Relaxed crystal structures

Hf2AlH (I4/mcm), relaxed in r2SCAN:
{"group": "I4/mcm", "cell": {"a": 6.776, "c": 5.404}, "sites": [["Hf", "8h", 0.1595, 0.6595, 0], ["Al", "4a", 0, 0, 0.25], ["H", "4b", 0, 0.5, 0.25]]}

HfZr2Al (P4/mmm), relaxed in r2SCAN:
{"group": "P4/mmm", "cell": {"a": 4.359, "c": 4.358}, "sites": [["Al", "1a", 0, 0, 0], ["Hf", "1c", 0.5, 0.5, 0], ["Zr", "2e", 0, 0.5, 0.5]]}

HfTi2Al (Cmcm), relaxed in r2SCAN:
{"group": "Cmcm", "cell": {"a": 5.934, "b": 10.152, "c": 4.735}, "sites": [["Al", "4c", 0, 0.166, 0.25], ["Hf", "4c", 0, 0.6645, 0.25], ["Ti", "8g", 0.2343, 0.9176, 0.25]]}

HfTi2Al (P4/mmm), relaxed in r2SCAN:
{"group": "P4/mmm", "cell": {"a": 4.137, "c": 4.149}, "sites": [["Al", "1a", 0, 0, 0], ["Hf", "1c", 0.5, 0.5, 0], ["Ti", "2e", 0, 0.5, 0.5]]}

Hf2Ti4ZnAl (I4/mmm), relaxed in r2SCAN:
{"group": "I4/mmm", "cell": {"a": 5.813, "c": 8.295}, "sites": [["Al", "2a", 0, 0, 0], ["Zn", "2b", 0, 0, 0.5], ["Hf", "4c", 0, 0.5, 0], ["Ti", "8f", 0.25, 0.25, 0.25]]}

Hf2Ti3Al (P-6m2), relaxed in r2SCAN:
{"group": "P-6m2", "cell": {"a": 4.68, "c": 5.935}, "sites": [["Hf", "2g", 0, 0, 0.2503], ["Al", "1c", "1/3", "2/3", 0], ["Ti", "1e", "2/3", "1/3", 0], ["Ti", "1d", "1/3", "2/3", 0.5], ["Ti", "1f", "2/3", "1/3", 0.5]]}

Hf3Zr3Al4 (Cmmm), relaxed in r2SCAN:
{"group": "Cmmm", "cell": {"a": 10.753, "b": 10.743, "c": 6.939}, "sites": [["Zr", "4g", 0.342, 0, 0], ["Zr", "4j", 0, 0.1582, 0.5], ["Hf", "4i", 0, 0.1971, 0], ["Zr", "4h", 0.3023, 0, 0.5], ["Hf", "8m", 0.25, 0.25, 0.2402], ["Al", "8o", 0.1211, 0, 0.2154], ["Al", "8n", 0, 0.3784, 0.2849]]}

Hf3Ti5Al4 (P-3m1), relaxed in r2SCAN:
{"group": "P-3m1", "cell": {"a": 4.624, "c": 11.462}, "sites": [["Ti", "1a", 0, 0, 0], ["Hf", "2c", 0, 0, 0.2459], ["Hf", "1b", 0, 0, 0.5], ["Al", "2d", "1/3", "2/3", 0.1223], ["Ti", "2d", "1/3", "2/3", 0.3733], ["Al", "2d", "1/3", "2/3", 0.6271], ["Ti", "2d", "1/3", "2/3", 0.8804]]}

HfNb2Al (P42/mmc), relaxed in r2SCAN:
{"group": "P4_2/mmc", "cell": {"a": 5.188, "c": 5.46}, "sites": [["Hf", "2e", 0, 0, 0.25], ["Al", "2c", 0, 0.5, 0], ["Nb", "4k", 0.2432, 0.5, 0.5]]}

Hf3Ti5Ga2Al2 (P-3m1), relaxed in r2SCAN:
{"group": "P-3m1", "cell": {"a": 4.617, "c": 11.423}, "sites": [["Ti", "1a", 0, 0, 0], ["Hf", "2c", 0, 0, 0.2462], ["Hf", "1b", 0, 0, 0.5], ["Ga", "2d", "1/3", "2/3", 0.1279], ["Ti", "2d", "1/3", "2/3", 0.3743], ["Al", "2d", "1/3", "2/3", 0.628], ["Ti", "2d", "1/3", "2/3", 0.8897]]}
